Relaxed crystal structures

Mg4ZnSe5 (P21), relaxed in r2SCAN:
{"group": "P2_1", "cell": {"a": 7.235, "b": 6.77, "c": 11.055, "beta": 109.12}, "sites": [["Zn", "2a", 0.7316, 0, 0.7999], ["Mg", "2a", 0.9362, -0.0023, 0.1958], ["Mg", "2a", 0.1333, -0.0008, 0.6027], ["Mg", "2a", 0.3312, -0.002, 0.0001], ["Mg", "2a", 0.5342, -0.0021, 0.4016], ["Se", "2a", 0.7294, 0.3642, 0.7988], ["Se", "2a", 0.946, 0.3789, 0.1989], ["Se", "2a", 0.131, 0.3792, 0.6018], ["Se", "2a", 0.3342, 0.3793, 0.0075], ["Se", "2a", 0.5263, 0.3791, 0.3931]]}
